Relaxed structures from a DFT study of trimethylamine adsorbed on amorphous Al2O3 with 7.2 OH per nm²

They can include metastable forms and reference structures, such as a clean host or a free molecule. Learned potentials proposed many of the starting structures, and made any amorphous part.

A slab (Al36C3H23NO61), relaxed in r2SCAN+rVV10 with the first 52 atoms held:
124
Lattice="10.3634 0 0 -0.0736 10.699 0 0 0 30" pbc="T T F"
H 0.559 4.656 6
H 9.607 0.713 6.198
H 5.632 10.403 6.731
O 0.467 5.129 6.828
O 9.748 10.666 6.761
H 9.216 6.821 7.071
O 5.081 10.394 7.52
H 5.85 3.325 7.611
H 1.074 0.032 7.696
O 8.667 6.339 7.703
O 9.895 2.857 7.856
O 7.309 9.059 7.923
O 7.394 1.112 8.008
O 5.21 2.731 8.013
O 2.407 3.369 8.13
Al 9.449 4.684 8.081
Al 1.776 5.05 8.104
O 2.843 6.349 8.106
Al 8.641 10.293 8.097
O 1.708 0.529 8.281
Al 1.059 2.227 8.485
Al 5.694 1.061 8.626
O 7.882 4.029 8.639
O 9.609 8.793 8.656
Al 8.473 2.212 8.85
Al 5.698 9.097 8.78
Al 8.071 7.672 8.858
O 3.776 9.044 9.201
Al 3.864 3.176 9.336
O 0.419 4.942 9.326
O 9.387 0.712 9.424
Al 3.141 7.388 9.432
O 4.031 1.361 9.509
O 6.329 7.542 9.528
Al 2.936 10.63 9.5
O 5.972 10.427 9.972
Al 6.879 4.149 10.114
O 0.801 2.328 10.245
O 5.134 4.168 10.174
Al 10.305 8.272 10.16
O 1.593 7.613 10.329
O 9.011 7.104 10.36
O 7.605 2.534 10.503
O 2.728 4.054 10.619
Al 0.226 0.58 10.739
O 4.096 6.629 10.674
Al 0.954 4.024 10.782
O 1.936 10.629 10.955
O 7.274 5.504 11.122
Al 5.875 6.843 11.183
O 9.971 9.604 11.252
Al 4.009 4.947 11.604
Al 5.886 10.119 11.644
Al 8.889 5.928 11.724
O 10.061 4.544 11.958
Al 8.019 1.818 12.091
Al 1.997 7.279 12.075
O 9.737 1.32 12.196
O 6.367 8.448 12.207
O 4.386 10.546 12.505
O 6.871 0.564 12.589
O 2.479 5.653 12.562
O 5.234 5.976 12.611
O 0.29 7.44 12.664
Al 2.549 10.401 12.682
O 4.51 3.589 12.787
Al 10.105 9.141 12.904
O 2.76 8.532 13.062
O 7.658 3.115 13.204
O 2.303 1.449 13.298
O 8.625 5.937 13.532
O 0.895 10.247 13.526
Al 0.379 1.237 13.705
Al 3.523 2.55 13.785
Al 6.037 3.349 13.787
Al 9.619 4.351 13.852
Al 7.077 8.475 13.886
Al 5.375 0.23 14.037
O 8.822 8.631 13.96
Al 2.249 5.391 14.288
Al 5.166 6.143 14.308
O 0.203 2.893 14.395
Al 9.943 7.017 14.418
O 5.076 1.912 14.49
O 0.552 5.499 14.555
H 1.601 3.338 14.789
O 2.575 3.705 14.789
O 6.627 9.973 14.8
O 9.401 0.84 14.902
O 6.016 4.707 14.905
O 3.509 6.533 14.878
O 6.484 7.154 14.866
Al 2.868 8.331 14.925
O 3.901 9.985 14.916
O 1.013 8.033 15.148
O 8.633 4.146 15.429
Al 7.582 5.62 15.454
Al 8.051 10.633 15.661
Al 9.249 2.489 15.787
O 8.938 6.823 15.949
H 3.932 10.066 15.884
H 0.846 8.314 16.055
H 8.685 7.693 16.322
O 7.642 1.544 16.384
O 3.073 8.555 16.692
O 8.477 9.436 16.862
H 4.996 4.76 17.183
H 7.337 1.648 17.286
O 10.062 2.41 17.322
H 6.28 3.563 17.283
H 5.475 7.088 17.286
H 2.955 7.796 17.262
H 0.47 2.955 17.473
N 6.934 5.559 17.459
H 9.121 9.718 17.514
C 5.922 4.505 17.692
H 7.08 7.655 17.754
C 6.354 6.854 17.887
H 8.532 4.295 18.043
H 8.857 6.025 18.188
C 8.102 5.256 18.324
H 5.736 4.406 18.767
H 6.067 6.796 18.943
H 7.781 5.229 19.371

A slab (Al36C3H23NO61), relaxed in r2SCAN+rVV10 with the first 52 atoms held:
124
Lattice="10.3634 0 0 -0.0736 10.699 0 0 0 30" pbc="T T F"
H 0.559 4.656 6
H 9.607 0.713 6.198
H 5.632 10.403 6.731
O 0.467 5.129 6.828
O 9.748 10.666 6.761
H 9.216 6.821 7.071
O 5.081 10.394 7.52
H 5.85 3.325 7.611
H 1.074 0.032 7.696
O 8.667 6.339 7.703
O 9.895 2.857 7.856
O 7.309 9.059 7.923
O 7.394 1.112 8.008
O 5.21 2.731 8.013
O 2.407 3.369 8.13
Al 9.449 4.684 8.081
Al 1.776 5.05 8.104
O 2.843 6.349 8.106
Al 8.641 10.293 8.097
O 1.708 0.529 8.281
Al 1.059 2.227 8.485
Al 5.694 1.061 8.626
O 7.882 4.029 8.639
O 9.609 8.793 8.656
Al 8.473 2.212 8.85
Al 5.698 9.097 8.78
Al 8.071 7.672 8.858
O 3.776 9.044 9.201
Al 3.864 3.176 9.336
O 0.419 4.942 9.326
O 9.387 0.712 9.424
Al 3.141 7.388 9.432
O 4.031 1.361 9.509
O 6.329 7.542 9.528
Al 2.936 10.63 9.5
O 5.972 10.427 9.972
Al 6.879 4.149 10.114
O 0.801 2.328 10.245
O 5.134 4.168 10.174
Al 10.305 8.272 10.16
O 1.593 7.613 10.329
O 9.011 7.104 10.36
O 7.605 2.534 10.503
O 2.728 4.054 10.619
Al 0.226 0.58 10.739
O 4.096 6.629 10.674
Al 0.954 4.024 10.782
O 1.936 10.629 10.955
O 7.274 5.504 11.122
Al 5.875 6.843 11.183
O 9.971 9.604 11.252
Al 4.009 4.947 11.604
Al 5.903 10.124 11.644
Al 8.888 5.938 11.715
O 10.039 4.536 11.947
Al 8.038 1.823 12.083
Al 1.994 7.265 12.078
O 9.758 1.325 12.217
O 6.371 8.444 12.199
O 4.397 10.541 12.496
O 6.89 0.579 12.576
O 2.477 5.644 12.567
O 5.236 5.964 12.614
O 0.273 7.427 12.653
Al 2.561 10.396 12.685
O 4.531 3.546 12.754
Al 10.102 9.125 12.899
O 2.753 8.53 13.053
O 7.703 3.135 13.203
O 2.321 1.434 13.342
O 8.602 5.952 13.518
O 0.896 10.224 13.524
Al 0.416 1.203 13.715
Al 6.044 3.36 13.745
Al 3.512 2.596 13.846
Al 9.555 4.365 13.816
Al 7.065 8.456 13.88
Al 5.351 0.229 14.033
O 8.811 8.655 13.965
Al 2.249 5.343 14.307
Al 5.14 6.13 14.314
O 0.249 2.914 14.366
Al 9.943 7.002 14.416
O 5.118 1.918 14.515
O 0.527 5.477 14.524
H 1.171 3.266 14.662
O 2.634 3.737 14.812
O 6.611 9.967 14.768
O 9.445 0.883 14.941
O 6.019 4.694 14.902
O 3.493 6.552 14.87
O 6.467 7.143 14.867
Al 2.854 8.321 14.92
O 3.883 9.995 14.903
O 0.993 8.024 15.141
O 8.622 4.138 15.417
Al 7.56 5.624 15.468
Al 8.056 10.619 15.597
Al 9.148 2.487 15.85
O 8.924 6.817 15.934
H 3.882 10.084 15.871
H 0.786 8.404 16.002
O 7.572 1.524 16.318
H 6.666 1.84 16.274
H 8.687 7.687 16.319
O 3.05 8.591 16.679
O 8.494 9.431 16.8
H 5.146 4.498 17.146
O 10.009 2.445 17.344
H 5.334 6.935 17.261
H 2.853 7.872 17.277
H 0.473 2.915 17.436
N 6.945 5.569 17.474
H 6.556 3.507 17.576
H 6.891 7.684 17.626
H 8.942 9.755 17.584
C 6.034 4.441 17.771
C 6.251 6.829 17.839
H 8.667 4.499 18.084
H 8.795 6.259 18.23
C 8.131 5.409 18.355
H 5.75 4.469 18.828
H 6.005 6.814 18.906
H 7.801 5.346 19.397

A slab (Al36C3H23NO61), relaxed in r2SCAN+rVV10 with the first 52 atoms held:
124
Lattice="10.3634 0 0 -0.0736 10.699 0 0 0 30" pbc="T T F"
H 0.559 4.656 6
H 9.607 0.713 6.198
H 5.632 10.403 6.731
O 0.467 5.129 6.828
O 9.748 10.666 6.761
H 9.216 6.821 7.071
O 5.081 10.394 7.52
H 5.85 3.325 7.611
H 1.074 0.032 7.696
O 8.667 6.339 7.703
O 9.895 2.857 7.856
O 7.309 9.059 7.923
O 7.394 1.112 8.008
O 5.21 2.731 8.013
O 2.407 3.369 8.13
Al 9.449 4.684 8.081
Al 1.776 5.05 8.104
O 2.843 6.349 8.106
Al 8.641 10.293 8.097
O 1.708 0.529 8.281
Al 1.059 2.227 8.485
Al 5.694 1.061 8.626
O 7.882 4.029 8.639
O 9.609 8.793 8.656
Al 8.473 2.212 8.85
Al 5.698 9.097 8.78
Al 8.071 7.672 8.858
O 3.776 9.044 9.201
Al 3.864 3.176 9.336
O 0.419 4.942 9.326
O 9.387 0.712 9.424
Al 3.141 7.388 9.432
O 4.031 1.361 9.509
O 6.329 7.542 9.528
Al 2.936 10.63 9.5
O 5.972 10.427 9.972
Al 6.879 4.149 10.114
O 0.801 2.328 10.245
O 5.134 4.168 10.174
Al 10.305 8.272 10.16
O 1.593 7.613 10.329
O 9.011 7.104 10.36
O 7.605 2.534 10.503
O 2.728 4.054 10.619
Al 0.226 0.58 10.739
O 4.096 6.629 10.674
Al 0.954 4.024 10.782
O 1.936 10.629 10.955
O 7.274 5.504 11.122
Al 5.875 6.843 11.183
O 9.971 9.604 11.252
Al 4.009 4.947 11.604
Al 5.885 10.12 11.64
Al 8.893 5.933 11.7
O 10.056 4.551 11.951
Al 8.013 1.818 12.089
Al 1.99 7.266 12.084
O 9.738 1.322 12.213
O 6.373 8.449 12.191
O 4.386 10.534 12.494
O 6.88 0.558 12.578
O 2.481 5.649 12.575
O 5.233 5.973 12.622
O 0.27 7.419 12.662
Al 2.552 10.4 12.689
O 4.518 3.565 12.759
Al 10.097 9.122 12.897
O 2.731 8.535 13.064
O 7.63 3.126 13.177
O 2.313 1.426 13.329
O 8.616 5.924 13.511
O 0.876 10.229 13.537
Al 0.389 1.208 13.72
Al 3.494 2.594 13.825
Al 6.011 3.336 13.778
Al 9.678 4.356 13.813
Al 7.065 8.507 13.871
Al 5.352 0.24 14.031
O 8.816 8.609 13.956
O 0.325 2.927 14.296
Al 2.273 5.355 14.319
Al 5.125 6.148 14.324
O 5.069 1.915 14.496
O 0.552 5.514 14.542
Al 9.957 7.037 14.458
H 1.238 3.248 14.643
O 2.669 3.752 14.821
O 6.489 7.145 14.805
O 6.614 9.987 14.78
O 9.405 0.936 14.943
O 6.04 4.718 14.915
O 3.49 6.579 14.887
Al 2.844 8.345 14.934
O 3.887 9.99 14.897
Al 7.64 5.628 15.086
O 0.977 8.048 15.177
O 8.648 4.134 15.34
Al 8.019 10.681 15.66
Al 9.066 2.497 15.91
O 8.851 6.738 15.943
H 3.901 10.075 15.865
H 0.789 8.445 16.036
H 8.563 7.587 16.338
O 7.555 1.55 16.362
O 3.012 8.641 16.694
O 8.476 9.423 16.78
H 4 1.417 16.937
H 6.769 1.755 17.001
H 4.792 3.632 17.045
O 10.067 2.52 17.312
H 2.939 7.899 17.293
H 0.256 3.283 17.473
H 8.967 9.684 17.561
H 4.799 0.109 17.849
C 4.485 1.155 17.878
C 5.268 3.427 18.004
N 5.649 2.018 18.069
H 6.163 4.047 18.091
H 3.752 1.273 18.688
H 4.575 3.692 18.815
H 6.618 0.662 19.335
C 6.33 1.714 19.326
H 7.233 2.32 19.404
H 5.685 1.912 20.194

A slab (Al36C3H23NO61), relaxed in r2SCAN+rVV10 with the first 52 atoms held:
124
Lattice="10.3634 0 0 -0.0736 10.699 0 0 0 30" pbc="T T F"
H 0.559 4.656 6
H 9.607 0.713 6.198
H 5.632 10.403 6.731
O 0.467 5.129 6.828
O 9.748 10.666 6.761
H 9.216 6.821 7.071
O 5.081 10.394 7.52
H 5.85 3.325 7.611
H 1.074 0.032 7.696
O 8.667 6.339 7.703
O 9.895 2.857 7.856
O 7.309 9.059 7.923
O 7.394 1.112 8.008
O 5.21 2.731 8.013
O 2.407 3.369 8.13
Al 9.449 4.684 8.081
Al 1.776 5.05 8.104
O 2.843 6.349 8.106
Al 8.641 10.293 8.097
O 1.708 0.529 8.281
Al 1.059 2.227 8.485
Al 5.694 1.061 8.626
O 7.882 4.029 8.639
O 9.609 8.793 8.656
Al 8.473 2.212 8.85
Al 5.698 9.097 8.78
Al 8.071 7.672 8.858
O 3.776 9.044 9.201
Al 3.864 3.176 9.336
O 0.419 4.942 9.326
O 9.387 0.712 9.424
Al 3.141 7.388 9.432
O 4.031 1.361 9.509
O 6.329 7.542 9.528
Al 2.936 10.63 9.5
O 5.972 10.427 9.972
Al 6.879 4.149 10.114
O 0.801 2.328 10.245
O 5.134 4.168 10.174
Al 10.305 8.272 10.16
O 1.593 7.613 10.329
O 9.011 7.104 10.36
O 7.605 2.534 10.503
O 2.728 4.054 10.619
Al 0.226 0.58 10.739
O 4.096 6.629 10.674
Al 0.954 4.024 10.782
O 1.936 10.629 10.955
O 7.274 5.504 11.122
Al 5.875 6.843 11.183
O 9.971 9.604 11.252
Al 4.009 4.947 11.604
Al 5.885 10.12 11.641
Al 8.893 5.933 11.699
O 10.056 4.549 11.951
Al 8.013 1.817 12.088
Al 1.99 7.266 12.083
O 9.739 1.324 12.214
O 6.372 8.448 12.19
O 4.386 10.532 12.498
O 6.883 0.555 12.577
O 2.481 5.649 12.574
O 5.234 5.972 12.622
O 0.269 7.417 12.66
Al 2.55 10.399 12.688
O 4.516 3.566 12.761
Al 10.096 9.12 12.897
O 2.731 8.535 13.066
O 7.63 3.126 13.177
O 2.311 1.425 13.329
O 8.614 5.924 13.509
O 0.875 10.226 13.536
Al 0.389 1.206 13.72
Al 3.494 2.59 13.825
Al 6.01 3.333 13.78
Al 9.676 4.357 13.81
Al 7.065 8.506 13.871
Al 5.349 0.236 14.036
O 8.815 8.604 13.953
O 0.318 2.924 14.306
Al 2.271 5.354 14.317
Al 5.123 6.146 14.325
O 5.069 1.912 14.492
O 0.551 5.513 14.54
Al 9.955 7.036 14.456
H 1.235 3.247 14.646
O 2.661 3.749 14.815
O 6.489 7.143 14.804
O 6.616 9.986 14.779
O 9.409 0.93 14.946
O 6.036 4.715 14.922
O 3.488 6.577 14.888
Al 2.84 8.343 14.936
O 3.892 9.984 14.906
Al 7.64 5.629 15.084
O 0.973 8.047 15.174
O 8.648 4.138 15.337
Al 8.015 10.684 15.663
Al 9.074 2.5 15.897
O 8.85 6.738 15.944
H 3.909 10.056 15.876
H 0.784 8.453 16.028
O 7.552 1.562 16.343
H 8.563 7.588 16.337
O 2.998 8.643 16.695
O 8.476 9.426 16.78
H 4.201 3.052 16.917
H 6.781 1.835 16.97
O 10.045 2.531 17.321
H 2.915 7.91 17.303
H 4.015 1.37 17.444
H 0.227 3.298 17.489
H 6.072 4.318 17.608
H 8.968 9.684 17.561
C 4.357 2.362 17.746
N 5.776 2.311 18.092
C 6.279 3.639 18.436
H 3.748 2.687 18.602
H 7.358 3.59 18.596
H 5.684 0.371 18.876
C 6.022 1.364 19.177
H 5.8 4.031 19.345
H 7.093 1.324 19.383
H 5.491 1.653 20.095

A slab (Al36C3H23NO61), relaxed in r2SCAN+rVV10 with the first 52 atoms held:
124
Lattice="10.3634 0 0 -0.0736 10.699 0 0 0 30" pbc="T T F"
H 0.559 4.656 6
H 9.607 0.713 6.198
H 5.632 10.403 6.731
O 0.467 5.129 6.828
O 9.748 10.666 6.761
H 9.216 6.821 7.071
O 5.081 10.394 7.52
H 5.85 3.325 7.611
H 1.074 0.032 7.696
O 8.667 6.339 7.703
O 9.895 2.857 7.856
O 7.309 9.059 7.923
O 7.394 1.112 8.008
O 5.21 2.731 8.013
O 2.407 3.369 8.13
Al 9.449 4.684 8.081
Al 1.776 5.05 8.104
O 2.843 6.349 8.106
Al 8.641 10.293 8.097
O 1.708 0.529 8.281
Al 1.059 2.227 8.485
Al 5.694 1.061 8.626
O 7.882 4.029 8.639
O 9.609 8.793 8.656
Al 8.473 2.212 8.85
Al 5.698 9.097 8.78
Al 8.071 7.672 8.858
O 3.776 9.044 9.201
Al 3.864 3.176 9.336
O 0.419 4.942 9.326
O 9.387 0.712 9.424
Al 3.141 7.388 9.432
O 4.031 1.361 9.509
O 6.329 7.542 9.528
Al 2.936 10.63 9.5
O 5.972 10.427 9.972
Al 6.879 4.149 10.114
O 0.801 2.328 10.245
O 5.134 4.168 10.174
Al 10.305 8.272 10.16
O 1.593 7.613 10.329
O 9.011 7.104 10.36
O 7.605 2.534 10.503
O 2.728 4.054 10.619
Al 0.226 0.58 10.739
O 4.096 6.629 10.674
Al 0.954 4.024 10.782
O 1.936 10.629 10.955
O 7.274 5.504 11.122
Al 5.875 6.843 11.183
O 9.971 9.604 11.252
Al 4.009 4.947 11.604
Al 5.902 10.124 11.644
Al 8.888 5.938 11.715
O 10.039 4.535 11.947
Al 8.038 1.823 12.083
Al 1.995 7.265 12.079
O 9.757 1.324 12.218
O 6.371 8.445 12.199
O 4.396 10.542 12.497
O 6.889 0.579 12.576
O 2.477 5.644 12.566
O 5.237 5.964 12.613
O 0.274 7.427 12.653
Al 2.561 10.396 12.685
O 4.531 3.546 12.754
Al 10.102 9.125 12.899
O 2.754 8.531 13.053
O 7.704 3.135 13.203
O 2.321 1.433 13.343
O 8.602 5.951 13.518
O 0.896 10.223 13.525
Al 0.415 1.202 13.717
Al 6.045 3.361 13.744
Al 3.512 2.595 13.846
Al 9.554 4.364 13.816
Al 7.066 8.458 13.88
Al 5.352 0.23 14.034
O 8.811 8.652 13.963
Al 2.249 5.343 14.307
Al 5.142 6.131 14.313
O 0.249 2.913 14.368
Al 9.943 7.002 14.415
O 5.118 1.919 14.515
O 0.526 5.476 14.523
H 1.173 3.266 14.662
O 2.633 3.737 14.811
O 6.614 9.969 14.769
O 9.445 0.883 14.944
O 6.02 4.695 14.901
O 3.494 6.551 14.869
O 6.468 7.144 14.866
Al 2.855 8.321 14.919
O 3.885 9.993 14.905
O 0.995 8.021 15.14
O 8.623 4.139 15.417
Al 7.562 5.624 15.468
Al 8.054 10.623 15.604
Al 9.153 2.489 15.852
O 8.924 6.818 15.934
H 3.89 10.078 15.873
H 0.799 8.382 16.013
O 7.575 1.529 16.325
H 6.67 1.849 16.277
H 8.685 7.689 16.317
O 3.048 8.587 16.681
O 8.488 9.432 16.804
H 5.182 4.445 17.129
H 5.303 6.897 17.247
O 10.018 2.448 17.343
H 2.88 7.856 17.274
H 0.489 2.907 17.429
N 6.943 5.571 17.473
H 6.609 3.501 17.614
H 6.841 7.686 17.611
H 8.96 9.747 17.577
C 6.056 4.425 17.774
C 6.221 6.817 17.828
H 8.699 4.557 18.082
H 8.761 6.32 18.249
C 8.129 5.444 18.359
H 5.747 4.47 18.824
H 5.971 6.804 18.895
H 7.795 5.357 19.398

A slab (Al36C3H23NO61), relaxed in r2SCAN+rVV10 with the first 52 atoms held:
124
Lattice="10.3634 0 0 -0.0736 10.699 0 0 0 30" pbc="T T F"
H 0.559 4.656 6
H 9.607 0.713 6.198
H 5.632 10.403 6.731
O 0.467 5.129 6.828
O 9.748 10.666 6.761
H 9.216 6.821 7.071
O 5.081 10.394 7.52
H 5.85 3.325 7.611
H 1.074 0.032 7.696
O 8.667 6.339 7.703
O 9.895 2.857 7.856
O 7.309 9.059 7.923
O 7.394 1.112 8.008
O 5.21 2.731 8.013
O 2.407 3.369 8.13
Al 9.449 4.684 8.081
Al 1.776 5.05 8.104
O 2.843 6.349 8.106
Al 8.641 10.293 8.097
O 1.708 0.529 8.281
Al 1.059 2.227 8.485
Al 5.694 1.061 8.626
O 7.882 4.029 8.639
O 9.609 8.793 8.656
Al 8.473 2.212 8.85
Al 5.698 9.097 8.78
Al 8.071 7.672 8.858
O 3.776 9.044 9.201
Al 3.864 3.176 9.336
O 0.419 4.942 9.326
O 9.387 0.712 9.424
Al 3.141 7.388 9.432
O 4.031 1.361 9.509
O 6.329 7.542 9.528
Al 2.936 10.63 9.5
O 5.972 10.427 9.972
Al 6.879 4.149 10.114
O 0.801 2.328 10.245
O 5.134 4.168 10.174
Al 10.305 8.272 10.16
O 1.593 7.613 10.329
O 9.011 7.104 10.36
O 7.605 2.534 10.503
O 2.728 4.054 10.619
Al 0.226 0.58 10.739
O 4.096 6.629 10.674
Al 0.954 4.024 10.782
O 1.936 10.629 10.955
O 7.274 5.504 11.122
Al 5.875 6.843 11.183
O 9.971 9.604 11.252
Al 4.009 4.947 11.604
Al 5.885 10.12 11.641
Al 8.893 5.932 11.699
O 10.056 4.551 11.95
Al 8.014 1.818 12.088
Al 1.991 7.266 12.084
O 9.739 1.322 12.213
O 6.373 8.449 12.191
O 4.387 10.534 12.496
O 6.881 0.557 12.578
O 2.482 5.649 12.575
O 5.234 5.973 12.621
O 0.271 7.42 12.663
Al 2.551 10.401 12.689
O 4.52 3.564 12.758
Al 10.098 9.122 12.897
O 2.731 8.536 13.065
O 7.632 3.126 13.177
O 2.315 1.425 13.331
O 8.616 5.924 13.511
O 0.875 10.229 13.537
Al 0.389 1.209 13.721
Al 3.496 2.593 13.824
Al 6.013 3.335 13.776
Al 9.678 4.356 13.812
Al 7.066 8.507 13.872
Al 5.353 0.239 14.033
O 8.817 8.608 13.954
O 0.328 2.928 14.291
Al 2.274 5.355 14.319
Al 5.126 6.148 14.324
O 5.071 1.915 14.496
O 0.553 5.512 14.542
Al 9.958 7.037 14.457
H 1.24 3.248 14.639
O 2.671 3.753 14.819
O 6.491 7.145 14.806
O 6.617 9.988 14.782
O 9.406 0.939 14.947
O 6.042 4.718 14.913
O 3.492 6.579 14.888
Al 2.844 8.344 14.934
O 3.892 9.985 14.901
Al 7.641 5.629 15.085
O 0.979 8.046 15.176
O 8.649 4.134 15.34
Al 8.021 10.681 15.663
Al 9.065 2.499 15.913
O 8.852 6.739 15.942
H 3.91 10.064 15.87
H 0.802 8.425 16.045
H 8.565 7.589 16.336
O 7.555 1.55 16.367
O 3.004 8.637 16.697
O 8.48 9.423 16.781
H 3.99 1.411 16.93
H 6.765 1.761 16.997
H 4.763 3.63 17.006
O 10.069 2.53 17.312
H 2.96 7.888 17.291
H 0.246 3.303 17.473
H 9.003 9.677 17.543
H 4.791 0.124 17.87
C 4.473 1.169 17.878
C 5.24 3.446 17.969
H 6.129 4.075 18.045
N 5.632 2.041 18.058
H 3.736 1.299 18.683
H 4.543 3.72 18.775
C 6.306 1.762 19.324
H 6.6 0.712 19.352
H 7.206 2.374 19.398
H 5.655 1.971 20.185
